Relaxed structures from a DFT study of an O vacancy near the interface of amorphous HfO2 on amorphous InGa3Zn2O8

They can include metastable forms and reference structures, such as a clean host or a free molecule. Learned potentials proposed many of the starting structures, and made any amorphous part.

A periodic cell (Ga30Hf40In10O159Zn20, charge +2), relaxed in r2SCAN:
259
Lattice="11 0 0 0 11 0 0 0 25.96" pbc="T T T"
O 6.319 8.374 0.015
Ga 0.881 4.83 0.177
O 0.637 1.284 0.328
Ga 1.84 9.33 0.535
O 4.538 5.722 0.721
O 4.311 10.959 0.657
O 0.557 8.032 0.813
O 10.289 5.821 0.932
O 3.479 8.438 0.902
Zn 4.797 1.861 0.972
In 9.743 2.405 1.055
O 7.724 9.933 1.344
Zn 7.307 0.824 1.733
O 1.852 5.494 1.657
O 7.202 5.84 1.717
Zn 7.096 7.955 1.796
In 9.814 9.784 1.831
O 1.069 10.336 1.925
Ga 1.425 1.258 2.08
O 6.248 2.602 2.139
Zn 5.725 4.55 2.058
Ga 4.533 9.748 2.092
O 3.179 1.998 2.154
O 0.615 2.996 2.318
Ga 0.537 6.758 2.258
In 3.496 6.755 2.426
O 9.044 7.752 2.353
O 9.378 0.838 2.462
Ga 8.918 5.607 2.524
O 8.972 3.712 2.563
Zn 2.629 3.815 2.637
O 5.261 8.05 2.867
O 5.802 0.034 2.992
O 1.743 7.83 3.155
O 4.241 4.878 3.339
O 10.61 5.792 3.543
O 3.384 10.139 3.487
Zn 7.592 2.871 3.595
Zn 4.083 1 3.672
Ga 1.548 9.637 3.72
Ga 0.136 4.035 3.794
O 1.216 0.727 4.043
O 10.346 9.607 4.004
O 8.224 6 4.337
In 10.132 0.777 4.486
O 1.87 4.245 4.503
In 9.085 7.916 4.496
Ga 6.776 10.614 4.472
Ga 5.481 7.826 4.722
O 7.122 8.847 4.716
O 8.07 0.924 4.933
O 3.52 6.897 4.87
O 10.273 2.942 4.997
O 6.659 3.522 5.098
Ga 3.421 5.036 5.07
O 3.746 1.931 5.264
Ga 7.246 5.147 5.586
O 1.673 9.301 5.601
O 5.923 6.385 5.742
O 5.925 0.22 6.003
In 1.976 1.165 5.991
Zn 5.119 2.877 6.141
Ga 2.828 8.025 6.128
O 4.643 8.635 6.406
O 10.906 0.311 6.544
O 9.757 7.866 6.474
Zn 0.025 9.309 6.617
Ga 7.517 1.07 6.746
Ga 10.596 3.386 6.734
O 4.013 4.504 6.742
Ga 4.808 10.339 7.134
O 1.221 2.691 7.242
O 10.475 5.098 7.355
O 7.826 5.191 7.411
O 3.099 10.973 7.417
O 9.274 2.247 7.518
Zn 5.704 7.132 7.457
O 6.436 2.376 7.555
Ga 9.052 6.641 7.659
O 2.182 7.404 7.746
O 8.386 10.748 7.789
Ga 10.037 0.552 8.228
Zn 0.848 6.041 8.21
O 7.41 7.651 8.277
In 8.017 3.479 8.626
Ga 3.784 4.687 8.568
O 0.427 9.835 8.643
O 5.846 10.424 8.638
Ga 7.49 9.432 8.865
Ga 2.256 10.293 8.91
Zn 1.691 2.552 9.014
O 4.681 6.375 8.959
Zn 5.573 1.57 9.12
O 3.81 2.945 9.124
O 10.222 6.957 9.189
Ga 2.921 7.375 9.531
O 2.301 5.488 9.558
O 3.56 9.149 9.614
O 1.988 0.757 9.957
O 7.287 2.068 10.022
Ga 10.746 8.743 10.02
O 10 1.03 10.069
O 8.975 9.373 10.122
O 8.975 4.172 10.379
In 6.308 6.718 10.383
O 6.471 8.872 10.526
Ga 9.597 5.899 10.644
O 1.381 7.884 10.586
O 4.894 0.804 10.707
O 1.148 3.14 10.735
Ga 4.943 9.973 10.695
Ga 8.369 0.938 10.993
In 3.36 2.066 11.136
O 6.099 4.752 11.213
O 8.221 6.91 11.18
Zn 0.6 0.478 11.252
Ga 1.817 4.821 11.411
Zn 7.368 3.519 11.611
O 0.007 5.37 11.646
Ga 8.021 8.827 11.71
O 3.47 4.039 11.776
O 4.77 6.994 11.846
O 0.092 9.627 11.837
In 10.344 3.111 12.003
O 7.826 10.691 12.219
Ga 4.695 5.242 12.328
O 8.251 2.135 12.507
Ga 1.142 8.072 12.482
O 4.742 9.717 12.493
O 2.744 1.014 12.806
O 2.069 6.337 12.787
O 10.978 1.297 12.923
Zn 5.671 8.208 13.22
O 1.182 3.73 13.338
O 10.596 7.466 13.403
O 7.591 8.232 13.384
Zn 10.268 10.397 13.441
O 9.581 4.269 13.602
Zn 3.381 10.318 13.582
Hf 0.182 5.539 13.826
O 2.192 8.654 13.983
Hf 7.372 0.788 14.085
Hf 1.7 2.024 14.152
O 4.347 5.252 14.152
Hf 3.161 6.913 14.627
Zn 8.975 7.554 14.56
O 5.623 1.891 14.781
O 8.812 10.635 14.762
O 6.922 4.536 14.916
O 4.926 7.873 14.969
O 0.294 10.523 15.08
O 6.142 10.474 15.242
O 8.507 2.083 15.275
Hf 5.105 3.763 15.295
O 1.622 5.715 15.286
O 2.998 10.906 15.398
O 3.073 2.927 15.461
Hf 8.723 4.118 15.479
O 9.972 5.871 15.523
O 0.621 1.922 15.841
Hf 9.935 0.804 16.089
Hf 1.526 9.421 16.148
O 7.987 7.769 16.215
Hf 4.715 0.537 16.293
Hf 6.196 8.718 16.39
O 2.689 7.684 16.538
O 10.927 8.064 16.728
O 10.966 4.038 16.985
Hf 0.571 6.117 16.996
Hf 1.823 2.991 17.205
O 5.335 4.083 17.2
O 8.294 4.427 17.448
O 4.735 9.788 17.463
O 5.455 7.22 17.634
O 9.999 10.395 17.557
O 6.033 1.209 17.683
O 3.505 1.806 17.844
Hf 9.11 8.506 17.816
O 9.504 1.862 17.852
O 2.103 10.088 17.883
O 2.14 4.875 17.967
O 7.366 9.632 17.974
Hf 6.775 5.672 18.059
Hf 3.607 8.095 18.409
O 1.038 1.75 18.635
Hf 9.968 3.691 18.77
O 10.675 5.799 18.827
O 8.149 6.912 18.803
Hf 5.255 2.796 18.87
O 1.649 7.565 19.019
Hf 6.564 0.029 19.339
Hf 2.683 0.482 19.334
Hf 10.153 0.508 19.252
O 6.048 4.738 19.582
O 10.106 8.412 19.589
O 3.808 6.437 19.659
O 6.956 2.122 19.843
Hf 1.768 5.662 19.887
O 4.673 0.937 19.986
O 3.428 9.449 20.009
O 8.717 4.554 20.08
O 0.663 3.948 20.218
O 0.805 10.757 20.189
O 8.459 10.835 20.163
O 4.14 3.421 20.447
O 9.831 2.159 20.454
Hf 9.455 6.464 20.452
Hf 0.898 8.763 20.556
O 6.219 9.78 20.969
O 2.363 1.614 21.125
Hf 4.698 5.309 21.229
Hf 7.656 3.295 21.336
O 0.393 6.764 21.274
O 8.118 7.677 21.383
Hf 0.566 2.375 21.486
O 2.625 5.551 21.727
Hf 4.41 9.044 21.84
Hf 8.167 9.623 21.861
Hf 4.205 2.006 22.031
O 5.318 7.175 22
O 10.315 9.46 21.972
O 6.61 4.882 22.051
O 2.327 8.412 22.081
O 9.111 5.564 22.375
O 6.229 2.146 22.502
O 4.228 10.952 22.506
O 4.225 3.97 22.918
Hf 7.25 6.648 22.942
O 8.699 2.795 22.99
O 0.48 3.502 23.104
Hf 1.658 6.749 23.071
O 0.445 0.947 23.194
O 7.251 8.689 23.526
O 8.718 10.758 23.523
Hf 10.722 10.166 23.777
Hf 9.642 4.389 23.913
O 3.186 1.697 24.016
O 0.372 8.196 23.967
O 4.307 8.909 23.995
Hf 7.111 2.176 24.41
O 3.135 6.351 24.387
O 0.338 5.778 24.498
O 5.83 5.959 24.477
Hf 3.945 10.843 24.547
Hf 1.276 2.175 24.63
O 6.082 0.289 24.67
O 8.557 6.453 24.664
Hf 4.153 4.472 24.812
O 1.935 10.262 24.93
O 8.052 3.874 25.137
Hf 7.526 9.958 25.172
Hf 4.671 7.454 25.34
O 5.431 2.984 25.404
Hf 10.222 7.344 25.382
O 10.699 3.473 25.512
O 2.346 3.806 25.473
O 9.63 9.386 25.523
Zn 7.229 5.464 25.814
O 8.208 1.224 25.892

A periodic cell (Ga30Hf40In10O159Zn20, charge +2), relaxed in r2SCAN:
259
Lattice="11 0 0 0 11 0 0 0 25.96" pbc="T T T"
Ga 0.859 4.886 0.191
O 0.608 1.35 0.353
Ga 1.819 9.368 0.548
O 4.506 5.763 0.711
O 4.311 10.994 0.675
O 0.605 8.01 0.78
O 10.255 5.861 0.946
O 3.465 8.474 0.917
Zn 4.755 1.902 0.988
In 9.72 2.454 1.083
O 7.67 9.979 1.342
O 1.817 5.534 1.687
O 7.188 5.884 1.679
Zn 7.266 0.861 1.754
Zn 7.09 7.985 1.796
In 9.753 9.849 1.854
O 0.989 10.371 1.914
Zn 5.726 4.583 2.016
Ga 1.364 1.305 2.112
O 6.213 2.619 2.137
Ga 4.527 9.773 2.108
O 3.125 2.031 2.161
Ga 0.474 6.786 2.283
O 0.567 3.043 2.387
In 3.448 6.8 2.43
O 9.052 7.808 2.351
O 9.319 0.889 2.5
Ga 8.879 5.622 2.526
O 8.893 3.739 2.556
Zn 2.585 3.856 2.651
O 5.275 8.074 2.843
O 5.756 0.054 3.045
O 1.651 7.868 3.199
O 4.256 4.871 3.302
O 3.306 10.158 3.437
Zn 7.541 2.897 3.594
O 10.544 5.799 3.576
Zn 3.969 0.996 3.677
Ga 1.454 9.69 3.708
Ga 0.143 4.067 3.906
O 10.305 9.644 4.012
O 1.155 0.76 4.065
O 8.089 6.079 4.271
In 10.074 0.783 4.539
O 1.885 4.377 4.516
In 9.087 7.928 4.521
Ga 6.715 10.588 4.522
O 3.554 6.943 4.735
Ga 5.502 7.758 4.695
O 7.105 8.826 4.762
O 8.022 0.868 4.999
Ga 3.536 5.06 5.036
O 10.246 2.932 5.056
O 6.614 3.523 5.108
O 3.616 1.972 5.262
Ga 7.266 5.151 5.593
O 1.681 9.45 5.586
O 5.817 6.268 5.761
O 5.835 0.24 6.027
Zn 5.218 2.519 5.998
Ga 2.815 8.095 5.969
In 1.889 1.099 6.065
O 4.611 8.669 6.293
O 9.825 7.826 6.478
O 10.823 0.248 6.64
Zn 0.103 9.245 6.731
Ga 7.527 1.02 6.825
Ga 10.444 3.308 6.845
O 3.526 4.734 6.857
O 8.268 5.016 7.155
O 10.861 5.074 7.166
Ga 4.76 10.305 7.172
O 1.088 2.586 7.346
Zn 1.699 5.386 7.323
Zn 5.644 7.223 7.412
Ga 9.505 6.368 7.544
O 2.029 7.409 7.489
O 3.075 10.993 7.499
O 6.34 2.247 7.572
O 9.089 2.179 7.562
O 8.302 10.646 7.858
Ga 9.91 0.531 8.297
O 7.33 7.487 8.288
Ga 4.221 4.718 8.631
In 7.752 3.569 8.68
O 0.406 9.698 8.748
O 5.753 10.124 8.677
Ga 7.459 9.236 8.844
O 4.49 6.744 8.889
Zn 1.837 2.627 9.046
Ga 2.188 10.379 9.007
O 6.025 4.73 9.051
Zn 5.381 1.676 9.167
O 3.799 2.978 9.249
Ga 2.76 7.393 9.243
O 2.401 5.437 9.306
O 9.931 6.74 9.338
O 3.304 9.132 9.764
O 1.829 0.84 10.005
O 9.5 3.728 9.995
Ga 10.663 8.452 9.972
O 9.781 0.924 10.147
O 8.941 9.138 10.136
O 7.005 2.271 10.174
In 6.276 6.56 10.154
O 4.685 0.649 10.579
Ga 9.364 5.47 10.581
O 1.258 7.52 10.581
O 6.492 8.698 10.568
Ga 4.909 9.832 10.622
O 1.501 3.286 10.875
Ga 1.526 5.177 10.881
Zn 0.422 0.306 11.149
Ga 8.162 1.217 11.094
O 7.67 5.418 11.236
In 3.422 2.116 11.32
O 10.853 5.275 11.665
Ga 7.956 9.051 11.707
Zn 6.749 3.685 11.762
O 0.045 9.499 11.822
In 10.494 3.033 11.878
O 5.07 6.59 11.888
O 4.766 3.592 12.197
O 7.833 10.801 12.247
Ga 1.134 8.056 12.412
Ga 4.073 5.249 12.547
O 2.285 5.806 12.462
O 4.917 9.541 12.455
O 7.837 2.271 12.645
O 10.95 1.226 12.832
O 2.861 0.878 12.878
Zn 5.819 7.935 13.127
O 7.815 7.96 13.118
O 10.825 7.275 13.429
Zn 10.219 10.352 13.415
O 1.309 3.45 13.614
O 9.74 4.031 13.629
Zn 3.59 10.188 13.581
O 2.418 8.46 13.666
Hf 0.348 5.283 13.786
Hf 7.335 0.861 14.137
Hf 1.652 1.632 14.246
O 4.177 5.36 14.409
Zn 9.099 7.456 14.495
O 5.634 1.888 14.818
O 6.891 4.534 14.782
O 8.841 10.64 14.769
Hf 3.273 7.133 14.884
O 0.441 10.653 14.929
O 5.107 7.94 14.952
Hf 5.084 3.778 15.233
O 1.665 5.867 15.266
O 6.081 10.536 15.284
O 8.48 2.075 15.359
Hf 8.677 4.104 15.384
O 9.982 5.789 15.416
O 3.028 10.71 15.427
O 3.2 2.587 15.573
O 0.659 1.827 16.029
Hf 9.928 0.819 16.107
O 8.04 7.854 16.123
Hf 4.628 0.689 16.283
Hf 6.264 8.844 16.435
Hf 1.355 9.574 16.399
O 2.743 7.979 16.612
O 10.93 8.009 16.683
Hf 0.477 6.011 16.909
O 10.945 3.992 16.965
O 5.358 4.114 17.14
Hf 1.852 2.968 17.252
O 8.299 4.452 17.371
O 10.369 10.37 17.491
O 5.483 7.299 17.626
O 6.007 1.292 17.669
O 4.882 9.896 17.663
Hf 9.168 8.511 17.776
O 9.464 1.788 17.886
O 2.103 4.917 17.925
O 7.558 9.776 17.897
O 3.503 1.873 17.985
Hf 6.78 5.712 17.996
O 2.175 10.24 17.996
Hf 3.665 8.232 18.493
O 1.026 1.855 18.742
O 8.183 6.957 18.734
Hf 9.964 3.674 18.761
O 10.683 5.856 18.796
Hf 5.282 2.871 18.874
O 1.686 7.703 19.077
Hf 6.537 0.078 19.294
Hf 10.157 0.489 19.292
Hf 2.724 0.575 19.467
O 6.03 4.828 19.527
O 3.808 6.501 19.638
O 10.114 8.503 19.575
O 6.971 2.179 19.842
Hf 1.752 5.755 19.845
O 8.704 4.583 20.019
O 4.713 1.009 20.052
O 3.442 9.545 20.1
O 0.619 4.042 20.235
O 8.44 10.877 20.161
O 0.819 10.833 20.268
Hf 9.455 6.491 20.427
O 9.835 2.176 20.451
O 4.171 3.478 20.462
Hf 0.897 8.828 20.615
O 6.212 9.81 20.937
O 2.379 1.712 21.204
Hf 4.681 5.369 21.211
O 0.369 6.826 21.266
Hf 7.681 3.34 21.352
O 8.125 7.706 21.362
Hf 0.564 2.451 21.487
O 2.604 5.609 21.692
Hf 4.431 9.107 21.894
Hf 8.149 9.66 21.851
O 6.598 4.926 22.008
O 5.313 7.223 22
O 10.29 9.519 21.977
Hf 4.238 2.082 22.072
O 2.329 8.454 22.119
O 9.091 5.552 22.326
O 4.247 0.021 22.544
O 6.254 2.209 22.519
O 4.218 4.038 22.924
Hf 7.235 6.681 22.919
O 8.716 2.828 23.004
O 0.478 3.559 23.117
Hf 1.647 6.783 23.074
O 0.423 1.001 23.211
O 7.219 8.728 23.5
O 8.692 10.791 23.527
Hf 10.694 10.221 23.788
Hf 9.636 4.443 23.919
O 0.343 8.244 23.956
O 4.294 8.966 24.029
O 3.182 1.762 24.058
Hf 7.118 2.22 24.435
O 3.13 6.397 24.373
O 0.325 5.828 24.506
O 5.819 6 24.463
Hf 1.257 2.225 24.648
O 8.569 6.485 24.617
Hf 3.925 10.901 24.58
O 6.073 0.336 24.687
Hf 4.138 4.511 24.828
O 1.917 10.321 24.953
O 8.041 3.925 25.133
Hf 7.5 9.993 25.168
O 5.421 3.03 25.419
Hf 10.214 7.4 25.391
Hf 4.66 7.489 25.351
O 10.679 3.525 25.527
O 2.325 3.865 25.488
O 9.614 9.43 25.542
Zn 7.228 5.529 25.782
O 8.206 1.267 25.907
O 6.333 8.383 25.952

A periodic cell (Ga30Hf40In10O159Zn20, charge +2), relaxed in r2SCAN:
259
Lattice="11 0 0 0 11 0 0 0 25.96" pbc="T T T"
Ga 0.883 4.84 0.198
O 0.614 1.281 0.39
Ga 1.84 9.3 0.565
O 4.538 5.702 0.698
O 0.654 7.912 0.731
O 4.332 10.952 0.677
O 10.257 5.801 0.932
O 3.501 8.425 0.926
Zn 4.774 1.872 0.988
In 9.74 2.401 1.121
O 7.651 9.927 1.332
Zn 7.267 0.827 1.731
O 1.839 5.472 1.697
O 7.214 5.842 1.68
Zn 7.102 7.937 1.824
In 9.747 9.814 1.871
O 0.996 10.291 1.923
Ga 1.395 1.247 2.133
O 6.223 2.584 2.142
Zn 5.748 4.545 2.079
Ga 4.527 9.742 2.125
O 3.151 1.985 2.162
Ga 0.503 6.744 2.266
O 9.085 7.773 2.337
O 0.59 2.991 2.396
O 9.31 0.832 2.512
Ga 8.897 5.554 2.546
In 3.472 6.739 2.473
O 8.886 3.679 2.566
Zn 2.64 3.802 2.691
O 5.259 8.037 2.874
O 5.778 0.023 3.029
O 1.692 7.824 3.171
O 4.262 4.871 3.352
O 3.321 10.138 3.461
Zn 7.557 2.82 3.647
O 10.586 5.755 3.553
Zn 4.066 0.98 3.686
Ga 1.477 9.634 3.727
Ga 0.185 4.034 3.9
O 1.157 0.71 4.043
O 10.305 9.621 4.03
O 8.157 6.025 4.293
In 10.08 0.776 4.545
In 9.093 7.902 4.509
Ga 6.769 10.621 4.509
O 1.922 4.266 4.554
Ga 5.508 7.823 4.726
O 7.138 8.852 4.695
O 3.514 6.869 4.855
O 8.026 0.96 4.983
O 10.25 2.933 5.04
O 6.592 3.555 5.08
Ga 3.506 5.01 5.146
O 3.692 1.929 5.25
Ga 7.248 5.147 5.603
O 1.632 9.34 5.601
O 5.931 6.406 5.782
O 5.899 0.198 6.022
In 1.923 1.155 5.981
Zn 5.092 2.829 6.146
Ga 2.797 8.042 6.058
O 4.604 8.659 6.339
O 9.761 7.862 6.482
O 10.834 0.321 6.612
Zn 0.001 9.322 6.692
Ga 7.475 1.073 6.825
Ga 10.486 3.347 6.812
O 4.096 4.473 6.828
Ga 4.774 10.327 7.139
O 1.15 2.65 7.237
O 10.552 5.116 7.234
O 7.971 5.126 7.33
O 3.073 10.996 7.415
Zn 5.683 7.226 7.464
O 6.316 2.307 7.566
O 9.147 2.311 7.632
Ga 9.13 6.571 7.638
O 2.091 7.453 7.662
O 8.367 10.701 7.802
Zn 1.028 5.873 7.994
Ga 9.926 0.643 8.29
O 7.423 7.601 8.316
Ga 4.304 4.605 8.718
O 0.437 9.789 8.69
O 5.8 10.306 8.654
In 7.693 3.526 8.793
Zn 1.968 2.401 8.869
Ga 7.494 9.389 8.902
Ga 2.238 10.27 8.893
O 4.59 6.648 8.959
Zn 5.558 1.389 9.197
O 3.875 2.795 9.205
O 10.237 6.867 9.206
O 2.421 5.398 9.363
Ga 2.88 7.371 9.394
O 6.04 4.606 9.538
O 3.511 9.137 9.583
O 7.356 1.72 9.816
O 2.098 0.692 10.011
Ga 10.775 8.646 10.021
O 10 1.026 10.151
In 6.372 6.574 10.243
O 8.998 9.251 10.154
O 1.109 3.001 10.521
O 8.851 4.157 10.617
O 1.41 7.786 10.611
O 6.475 8.8 10.61
Ga 9.642 5.878 10.677
Ga 4.873 9.806 10.746
O 4.999 0.627 10.907
Ga 1.817 4.623 10.939
Ga 8.306 0.941 11.084
Zn 0.62 0.4 11.179
In 3.464 1.943 11.221
O 8.207 6.779 11.301
O 0.184 5.294 11.526
O 3.457 4.048 11.649
Ga 8.04 8.75 11.738
In 10.398 3.029 11.78
O 0.164 9.62 11.886
O 5.33 6.448 12.052
Zn 7.714 4.039 12.359
O 4.401 9.21 12.43
O 8.136 10.614 12.359
Ga 1.201 8.101 12.501
O 7.988 2.102 12.551
Ga 3.978 5.454 12.639
O 10.939 1.315 12.824
O 2.788 0.913 12.885
O 2.323 6.414 12.915
O 10.634 7.321 13.185
O 1.232 3.627 13.328
Zn 5.685 7.976 13.259
O 9.586 4.22 13.418
Zn 10.196 10.511 13.38
O 7.582 8.278 13.458
Hf 0.285 5.441 13.678
Zn 3.405 10.192 13.665
O 6.92 4.44 14.053
Hf 7.477 0.857 14.162
Hf 1.599 1.867 14.17
O 1.986 8.651 14.181
O 4.147 5.261 14.476
Zn 8.932 7.513 14.491
O 5.804 2.012 14.842
Hf 3.075 7.058 14.934
O 9 10.769 14.917
O 0.618 0.063 15.02
O 4.917 7.921 15.066
O 9.814 5.918 15.208
O 6.134 10.564 15.197
O 8.592 2.223 15.313
O 3.276 2.423 15.347
Hf 5.325 3.903 15.344
Hf 8.591 4.236 15.299
O 1.457 5.747 15.367
O 3.187 10.59 15.548
O 0.659 2.458 15.968
Hf 4.683 0.78 16.203
Hf 10.101 1.072 16.154
O 7.857 7.725 16.307
Hf 1.388 9.591 16.277
Hf 6.182 8.93 16.417
O 6.942 4.674 16.52
O 10.837 7.976 16.628
O 2.643 7.876 16.699
Hf 0.124 5.945 16.883
O 9.857 4.3 17.036
Hf 2.305 3.012 17.138
O 4.431 3.882 17.172
O 10.453 10.427 17.353
O 6.089 1.369 17.623
Hf 9.184 8.624 17.729
O 4.936 9.977 17.71
O 5.422 7.447 17.755
O 3.575 1.6 17.865
O 1.652 4.765 17.903
O 7.593 9.872 17.856
O 9.574 1.739 17.998
Hf 6.789 6.053 17.983
O 2.178 10.115 17.991
Hf 3.556 8.306 18.495
O 1.215 2.049 18.622
Hf 5.296 2.894 18.833
O 8.372 6.967 18.777
Hf 10.406 3.471 18.884
O 10.762 5.913 18.907
O 1.636 7.761 19.205
Hf 6.505 0.104 19.276
Hf 10.083 0.242 19.33
O 5.979 4.888 19.295
Hf 2.731 0.545 19.42
O 3.697 6.428 19.529
O 10.106 8.997 19.487
O 6.975 2.216 19.846
O 8.83 4.367 19.824
Hf 1.702 5.789 19.853
O 4.729 1.019 20.025
O 3.41 9.579 20.148
O 0.848 10.917 20.277
O 8.334 10.922 20.259
O 4.164 3.462 20.406
O 0.683 4.015 20.445
O 9.985 2.014 20.481
Hf 9.465 6.252 20.472
Hf 0.894 8.893 20.688
O 6.198 9.725 20.899
Hf 4.637 5.349 21.115
O 2.451 1.654 21.202
Hf 7.773 3.305 21.348
O 0.299 6.861 21.295
O 8.241 7.598 21.391
Hf 0.626 2.281 21.593
O 2.601 5.653 21.689
O 6.579 4.893 21.825
Hf 8.13 9.578 21.844
O 5.301 7.173 21.936
Hf 4.45 9.095 21.906
O 10.293 9.535 21.989
Hf 4.287 2.06 22.058
O 9.024 5.247 22.233
O 2.32 8.469 22.165
O 6.299 2.198 22.511
O 4.313 0.001 22.558
O 4.224 4.018 22.879
Hf 7.183 6.596 22.878
O 8.758 2.705 23.037
Hf 1.656 6.774 23.098
O 0.507 3.447 23.191
O 0.469 0.909 23.262
O 7.165 8.645 23.457
O 8.668 10.691 23.541
Hf 10.674 10.161 23.835
Hf 9.657 4.336 23.949
O 0.313 8.201 23.961
O 4.322 8.921 24.039
O 3.206 1.722 24.059
Hf 7.147 2.146 24.434
O 5.83 5.931 24.423
O 3.137 6.36 24.383
O 0.329 5.769 24.49
O 8.599 6.388 24.512
Hf 3.941 10.858 24.592
O 6.094 0.275 24.699
Hf 1.294 2.167 24.706
Hf 4.16 4.451 24.804
O 1.944 10.267 24.977
O 8.039 3.872 25.128
Hf 7.486 9.902 25.169
O 5.432 2.971 25.39
Hf 10.199 7.325 25.397
Hf 4.664 7.429 25.37
O 2.349 3.818 25.495
O 10.698 3.467 25.566
O 9.598 9.35 25.565
Zn 7.241 5.491 25.776
O 8.24 1.217 25.913
O 6.382 8.262 25.943
